Relaxed crystal structures

Cs4Si5 (I4), relaxed in r2SCAN:
{"group": "I4", "cell": {"a": 9.843, "c": 7.417}, "sites": [["Cs", "8c", 0.2905, 0.0796, 0.5], ["Si", "8c", 0.1636, 0.0532, 0.9658], ["Si", "2a", 0, 0, 0.2051]]}

Cs4Si5 (Cm), no spin, relaxed in r2SCAN:
{"group": "Cm", "cell": {"a": 12.718, "b": 8.024, "c": 7.86, "beta": 108.72}, "sites": [["Cs", "2a", 0.402, 0, 0.207], ["Cs", "2a", 0.648, 0, 0.9158], ["Cs", "2a", 0.1691, 0, 0.6735], ["Cs", "2a", 0.7808, 0, 0.4847], ["Si", "2a", 0.9409, 0, 0.1856], ["Si", "4b", 0.1079, 0.1485, 0.1847], ["Si", "4b", 0.9508, 0.1489, 0.9167]]}

Cs3LiSi5 (P4mm), relaxed in r2SCAN:
{"group": "P4mm", "cell": {"a": 7.641, "c": 6.108}, "sites": [["Cs", "2c", 0.5, 0, 0.415], ["Cs", "1b", 0.5, 0.5, 0.866], ["Li", "1a", 0, 0, 0.6902], ["Si", "4d", 0.1592, 0.1592, 0.0076], ["Si", "1a", 0, 0, 0.2848]]}

Cs3LiSi5 (Imm2), no spin, relaxed in r2SCAN:
{"group": "Imm2", "cell": {"a": 7.934, "b": 12.772, "c": 6.411}, "sites": [["Cs", "4d", 0, 0.2807, 0.5], ["Cs", "2b", 0, 0.5, 0.9907], ["Li", "2a", 0, 0, 0.6759], ["Si", "4c", 0.2137, 0, -0.0099], ["Si", "4d", 0, 0.1356, -0.0073], ["Si", "2a", 0, 0, 0.2617]]}

K4Si5 (I4), relaxed in r2SCAN:
{"group": "I4", "cell": {"a": 9.131, "c": 6.908}, "sites": [["K", "8c", 0.2926, 0.0722, 0.5], ["Si", "8c", 0.1762, 0.0564, 0.9669], ["Si", "2a", 0, 0, 0.2228]]}

Cs3AgSi5 (Imm2), relaxed in r2SCAN:
{"group": "Imm2", "cell": {"a": 7.905, "b": 13.125, "c": 6.201}, "sites": [["Cs", "4d", 0, 0.2812, 0.5], ["Cs", "2b", 0, 0.5, 0.9974], ["Ag", "2a", 0, 0, 0.6608], ["Si", "4c", 0.217, 0, 0.9898], ["Si", "4d", 0, 0.1331, 0.9926], ["Si", "2a", 0, 0, 0.2664]]}
